Relaxed structures: TiTa4

In TiTa4, every Ti atom was replaced by Zr or Hf. Each began in the structure of TiTa4, and the atoms and the lattice relaxed within its symmetry.

TiTa4 (Fmmm), relaxed in r2SCAN (VASP):
{"group": "Fmmm", "cell": {"a": 3.311, "b": 4.637, "c": 23.326}, "sites": [["Ta", "8i", 0, 0, 0.1996], ["Ta", "8i", 0, 0, 0.4007], ["Ti", "4a", 0, 0, 0]]}

ZrTa4 (Fmmm), relaxed in PBEsol (VASP):
{"group": "Fmmm", "cell": {"a": 3.301, "b": 4.702, "c": 23.713}, "sites": [["Ta", "8i", 0, 0, 0.2015], ["Ta", "8i", 0, 0, 0.3939], ["Zr", "4a", 0, 0, 0]]}

HfTa4 (Fmmm), relaxed in PBEsol (VASP):
{"group": "Fmmm", "cell": {"a": 3.309, "b": 4.701, "c": 23.521}, "sites": [["Hf", "4a", 0, 0, 0], ["Ta", "8i", 0, 0, 0.2012], ["Ta", "8i", 0, 0, 0.3953]]}

HfTa4 (Fmmm), held on the lattice of TiTa4, relaxed in r2SCAN (VASP):
{"group": "Fmmm", "cell": {"a": 3.311, "b": 4.636, "c": 23.33}, "sites": [["Hf", "4a", 0, 0, 0], ["Ta", "8i", 0, 0, 0.2011], ["Ta", "8i", 0, 0, 0.396]]}

HfTa4 (Fmmm), held on the lattice of TiTa4, relaxed in PBEsol (VASP):
{"group": "Fmmm", "cell": {"a": 3.279, "b": 4.605, "c": 23.106}, "sites": [["Hf", "4a", 0, 0, 0], ["Ta", "8i", 0, 0, 0.201], ["Ta", "8i", 0, 0, 0.3961]]}
